Relaxed surfaces of CuSO4 (Pnma)

Miller indices refer to the conventional cell with roughly a = 8.3 Å, b = 6.7 Å, c = 4.8 Å. A slab's termination, or an adsorbate's site, needn't be the most stable one. Unless it was free, the lattice is the bulk crystal's, which may come from another functional.

A (011) slab (12 Cu, 48 O and 12 S atoms), relaxed in r2SCAN+rVV10:
72
Lattice="8.177 0 0 0 8.3803 0 0 0 25.8237" pbc="T T F"
O 0.753 7.252 7.02
O 4.734 5.119 7.184
Cu 6.444 4.94 7.939
O 2.558 5.333 8.137
O 6.748 7.029 8.097
S 0.087 6.842 8.195
O 4.025 7.222 8.231
S 3.948 5.75 8.283
O 2.232 1.238 8.418
O 6.472 3.044 8.373
O 0.06 5.274 8.355
Cu 5.461 8.247 9.044
Cu 1.446 4.161 9.158
O 0.621 7.347 9.458
O 6.977 1.069 9.629
O 4.575 5.299 9.558
S 2.843 1.521 9.676
S 6.95 2.595 9.707
O 4.272 1.125 9.823
O 2.933 3.08 9.79
O 0.174 2.984 9.961
O 6.106 3.058 10.793
Cu 0.06 0.059 10.911
O 2.105 1.026 10.853
Cu 4.076 4.13 10.999
O 6.125 7.205 10.963
O 2.003 5.304 11.066
O 3.917 7.255 11.927
O 7.968 5.298 11.997
S 5.307 6.806 12.101
O 5.231 5.279 12.206
S 1.182 5.745 12.181
O 1.132 7.267 12.227
O 7.645 1.136 12.365
O 3.496 3.062 12.473
Cu 2.685 0.024 12.838
Cu 6.738 4.215 12.99
O 5.928 7.252 13.355
O 1.778 5.326 13.464
O 4.193 1.088 13.622
S 0.065 1.555 13.648
O 0.115 3.077 13.602
S 4.118 2.616 13.727
O 1.456 1.107 13.831
O 5.508 3.064 13.901
O 7.421 1.114 14.763
Cu 5.348 8.32 14.829
O 3.3 3.015 14.865
Cu 1.187 4.249 14.917
O 7.319 5.216 14.976
O 3.318 7.248 15.035
O 1.073 7.174 15.867
O 5.152 5.315 16.005
O 6.491 7.27 16.038
S 2.474 6.785 16.121
O 2.447 5.259 16.199
S 6.581 5.711 16.153
O 4.849 1.109 16.27
O 0.626 3.157 16.371
Cu 7.978 8.351 16.67
Cu 3.963 4.057 16.784
O 7.192 5.428 17.41
O 1.187 1.083 17.474
S 5.477 1.56 17.545
O 2.952 7.234 17.455
S 1.16 2.651 17.634
O 5.399 3.032 17.597
O 6.867 1.143 17.691
O 2.676 2.838 17.732
Cu 2.98 0.75 17.889
O 4.69 0.929 18.645
O 0.494 3.061 18.809

A (110) slab (8 Cu, 32 O and 8 S atoms), relaxed in r2SCAN+rVV10:
48
Lattice="4.8226 0 0 0 10.6693 0 0 0 25.0883" pbc="T T F"
O 0.998 8.79 7.034
O 3.959 10.167 7.758
S 0.409 9.497 8.125
O 4.322 4.815 8.211
O 3.8 2.476 8.269
Cu 2.939 0.811 8.753
O 1.261 10.493 8.82
Cu 4.69 6.534 8.883
S 4.488 3.555 9.022
O 1.069 3.243 9.23
O 0.068 8.428 9.223
O 1.663 6.107 9.55
O 3.851 3.809 10.342
O 2.611 1.378 10.655
O 3.63 6.695 10.749
S 2.191 6.429 10.888
O 3.282 9.79 10.895
Cu 2.222 3.306 11.139
Cu 4.809 8.693 11.238
O 1.526 7.573 11.53
S 2.549 0.192 11.609
O 1.968 5.236 11.797
O 1.165 10.477 11.842
O 0.792 2.67 12.239
O 3.203 0.621 12.849
O 3.577 3.484 13.246
O 4.379 8.725 13.291
S 0.137 3.099 13.479
O 3.938 6.388 13.558
Cu 2.397 5.268 13.85
Cu 4.633 10.654 13.95
O 0.871 4.171 14.193
S 4.603 7.531 14.201
O 1.219 7.266 14.34
O 0.199 1.913 14.433
O 1.44 10.152 14.747
O 4.074 7.854 15.538
O 3.481 0.048 15.858
O 2.479 5.532 15.866
S 2.076 10.406 16.066
Cu 2.279 7.427 16.206
Cu 0.528 2.48 16.335
O 3.673 3.468 16.268
O 1.389 0.815 16.82
O 1.911 9.146 16.877
S 2.82 4.463 16.963
O 1.547 3.794 17.33
O 3.409 5.17 18.054

A (021) slab (16 Cu, 64 O and 16 S atoms), relaxed in r2SCAN+rVV10:
96
Lattice="8.3803 0 0 0 11.6892 0 0 0 26.7322" pbc="T T F"
O 0.675 11.222 7.648
O 7.58 5.968 7.977
O 7.277 8.363 8.172
O 3.008 8.422 8.256
O 2.921 0.026 8.5
S 1.443 0.185 8.74
O 5.429 6.891 8.677
S 6.896 7.064 8.737
O 1.092 1.562 9.006
Cu 0.1 9.7 8.958
Cu 7.649 4.486 9.145
O 5.2 1.736 9.333
O 5.506 4.179 9.361
O 1.152 4.64 9.648
S 2.762 8.334 9.655
Cu 4.406 5.731 9.908
O 1.24 8.297 9.88
O 1.098 11.006 9.931
Cu 3.994 11.346 9.998
S 5.715 2.844 10.079
O 7.264 2.881 10.093
O 7.292 6.87 10.163
O 3.2 7.09 10.349
O 3.355 9.465 10.433
O 7.153 9.696 10.661
O 7.174 0.417 10.865
O 3.119 4.488 11.021
S 1.591 4.552 11.061
O 3.071 0.975 11.234
Cu 0.098 1.774 11.229
Cu 0.147 7.683 11.371
O 5.274 2.883 11.466
S 6.76 10.84 11.472
O 5.229 10.912 11.503
O 1.157 3.299 11.709
O 1.143 5.688 11.852
O 5.372 5.815 11.972
O 5.33 8.222 12.218
O 1.094 0.658 12.553
S 2.632 0.774 12.612
O 1.154 8.797 12.553
Cu 4.125 3.841 12.671
Cu 4.16 9.69 12.679
S 5.779 6.949 12.792
O 7.309 7.041 12.862
O 7.196 10.677 12.867
O 3.086 11.192 13.216
O 7.207 1.954 13.287
O 3.018 1.899 13.449
O 7.275 4.349 13.522
O 3.006 4.864 13.869
O 3.12 8.5 13.875
S 1.589 8.592 13.945
Cu 8.317 0.01 14.066
S 6.821 3.078 14.124
Cu 8.349 5.851 14.059
O 5.283 3.193 14.184
O 5.343 6.744 14.184
O 1.14 7.319 14.518
O 1.183 9.725 14.766
O 5.333 9.853 14.884
O 5.348 0.553 15.028
O 1.039 4.628 15.234
O 1.086 0.967 15.27
S 2.569 4.7 15.264
Cu 4.338 7.859 15.367
Cu 4.29 2.078 15.51
O 7.26 2.876 15.503
S 5.781 10.989 15.676
O 7.31 11.053 15.715
O 2.983 3.434 15.871
O 2.963 5.845 16.076
O 7.545 6.077 16.305
O 7.39 8.452 16.39
O 3.075 0.97 16.645
O 3.102 8.671 16.574
S 1.526 1.008 16.658
Cu 8.186 4.193 16.739
O 5.288 4.535 16.804
Cu 0.217 9.811 16.83
O 5.431 7.244 16.857
S 6.952 7.207 17.083
O 5.343 10.9 17.089
O 1.011 2.116 17.403
O 1.317 11.362 17.376
Cu 3.46 11.055 17.594
O 5.282 2.29 17.73
Cu 4.289 5.84 17.778
S 5.634 3.667 17.996
S 2.706 8.477 18.001
O 1.24 8.651 18.061
O 7.112 3.825 18.235
O 7.198 7.118 18.481
O 3.086 7.177 18.565
O 3.391 9.572 18.761
O 4.866 4.319 19.088

A (101) slab (12 Cu, 48 O and 12 S atoms), relaxed in r2SCAN+rVV10:
72
Lattice="6.6034 0 0 0 9.6689 0 0 0 26.6798" pbc="T T F"
O 4.79 4.002 7.099
O 4.838 8.506 7.498
O 6.167 5.867 7.659
O 4.864 1.195 7.804
S 4.846 5.204 7.937
O 3.729 6.082 7.88
Cu 6.425 7.643 8.145
S 4.797 9.584 8.5
Cu 4.954 2.801 8.765
O 1.612 7.546 8.768
O 0.407 2.636 8.957
O 2.841 2.652 8.972
O 6.078 9.357 9.309
O 4.96 4.598 9.397
O 3.627 9.474 9.374
S 1.622 2.675 9.76
S 1.644 7.271 10.208
O 1.623 4.065 10.476
O 0.404 6.572 10.587
O 2.878 6.598 10.584
O 1.611 1.608 10.778
O 1.617 8.575 10.99
Cu 6.585 0.045 11.193
Cu 3.247 0.086 11.232
Cu 3.296 4.842 11.212
Cu 6.585 4.843 11.26
O 4.944 1.175 11.434
O 4.923 8.09 11.811
O 3.713 3.14 11.984
O 6.172 3.141 12.01
O 4.928 5.646 12.078
S 4.94 2.417 12.352
S 4.926 7.013 12.786
O 1.63 5.227 12.94
O 0.398 0.221 13.08
O 2.865 0.219 13.1
O 3.701 7.032 13.601
O 6.169 7.033 13.579
O 4.929 2.025 13.742
S 1.623 0.24 13.894
S 1.639 4.836 14.33
O 1.626 1.607 14.603
O 0.412 4.114 14.697
O 2.87 4.112 14.675
O 1.621 8.832 14.869
O 1.643 6.079 15.247
Cu 3.283 2.409 15.422
Cu 6.55 7.168 15.448
Cu 6.598 2.411 15.468
Cu 3.284 7.208 15.487
O 4.92 8.346 15.69
O 4.913 5.645 15.903
O 3.705 0.679 16.094
O 6.18 0.655 16.096
O 4.926 3.188 16.206
S 4.946 9.65 16.473
S 4.926 4.578 16.922
O 1.664 2.656 17.282
O 0.326 7.448 17.306
O 2.777 7.565 17.372
O 3.712 4.618 17.727
O 6.146 4.601 17.708
Cu 1.656 4.454 17.915
O 4.915 9.376 17.913
S 1.496 7.338 18.181
Cu 3.124 9.279 18.535
S 1.547 2.05 18.741
O 0.43 1.171 18.796
O 1.563 6.059 18.877
O 2.868 1.386 19.021
O 1.536 8.416 19.183
O 1.489 3.251 19.581

A (011) slab (20 Cu, 80 O and 20 S atoms), relaxed in r2SCAN+rVV10 with the first 46 atoms held:
120
Lattice="8.177 0 0 0 8.3803 0 0 0 33.6129" pbc="T T F"
O 1.796 5.291 13.396
O 5.885 7.279 13.396
O 4.195 1.125 13.618
O 0.107 3.065 13.618
S 0.047 1.539 13.699
S 4.136 2.652 13.699
O 1.44 1.101 13.883
O 5.529 3.089 13.883
O 7.402 1.121 14.824
O 3.314 3.069 14.824
Cu 5.333 0 14.859
Cu 1.244 4.19 14.859
O 7.351 5.311 14.894
O 3.263 7.259 14.894
O 5.137 5.291 15.835
O 1.048 7.279 15.835
S 6.53 5.729 16.019
S 2.441 6.842 16.019
O 2.382 5.315 16.101
O 6.47 7.255 16.101
O 4.781 1.101 16.323
O 0.692 3.089 16.323
Cu 7.999 0 16.806
Cu 3.911 4.19 16.806
O 7.129 5.291 17.29
O 3.04 7.279 17.29
O 1.351 1.125 17.512
O 5.439 3.065 17.512
S 5.38 1.539 17.594
S 1.291 2.652 17.594
O 6.773 1.101 17.778
O 2.684 3.089 17.778
O 4.558 1.121 18.719
O 0.47 3.069 18.719
Cu 2.488 0 18.754
Cu 6.577 4.19 18.754
O 4.507 5.311 18.789
O 0.419 7.259 18.789
O 2.292 5.291 19.73
O 6.381 7.279 19.73
S 3.685 5.729 19.914
S 7.774 6.842 19.914
O 7.714 5.315 19.995
O 3.626 7.255 19.995
O 1.936 1.101 20.217
O 6.025 3.089 20.217
O 0.758 7.278 7.029
O 4.757 5.151 7.174
Cu 6.459 4.965 7.947
O 2.576 5.355 8.117
O 6.756 7.056 8.114
S 0.096 6.872 8.209
O 4.035 7.252 8.218
S 3.962 5.78 8.268
O 2.245 1.238 8.436
O 6.476 3.069 8.39
O 0.072 5.304 8.372
Cu 1.465 4.183 9.147
Cu 5.464 8.27 9.058
O 4.592 5.335 9.546
O 0.63 7.389 9.466
O 6.983 1.093 9.651
S 2.849 1.537 9.693
S 6.967 2.618 9.718
O 2.95 3.1 9.776
O 4.276 1.136 9.855
O 0.194 3.002 9.957
O 6.134 3.09 10.812
Cu 0.056 0.072 10.94
O 2.102 1.066 10.874
Cu 4.089 4.168 10.979
O 2.014 5.354 11.004
O 6.129 7.253 11.002
O 7.982 5.289 11.94
O 3.906 7.283 11.926
S 1.191 5.749 12.136
S 5.294 6.839 12.123
O 5.234 5.311 12.208
O 1.124 7.269 12.23
O 7.622 1.108 12.422
O 3.528 3.081 12.434
Cu 2.674 0.03 12.872
Cu 6.757 4.197 12.923
Cu 5.153 0.007 20.69
Cu 1.058 4.22 20.741
O 4.288 5.298 21.191
O 0.204 7.271 21.179
O 6.675 1.121 21.405
O 2.609 3.079 21.382
S 2.541 1.559 21.477
S 6.615 2.649 21.49
O 3.928 1.099 21.673
O 8.003 3.093 21.687
O 1.718 1.164 22.609
O 5.781 3.063 22.611
Cu 7.821 8.358 22.634
Cu 3.677 4.262 22.673
O 1.63 5.257 22.739
O 5.776 7.28 22.801
O 3.539 7.193 23.656
O 7.634 5.326 23.758
O 0.782 7.29 23.837
S 0.883 5.727 23.92
S 4.942 6.808 23.895
O 4.926 5.283 23.962
O 7.318 1.145 24.067
O 3.103 3.199 24.147
Cu 2.268 8.373 24.466
Cu 6.445 4.08 24.555
O 3.661 1.114 25.241
O 1.488 5.428 25.177
O 5.434 7.259 25.223
S 7.947 1.59 25.345
S 3.637 2.682 25.404
O 7.874 3.062 25.395
O 1.157 1.165 25.496
O 5.154 2.865 25.499
Cu 5.451 0.775 25.666
O 7.152 0.96 26.439
O 2.975 3.088 26.583
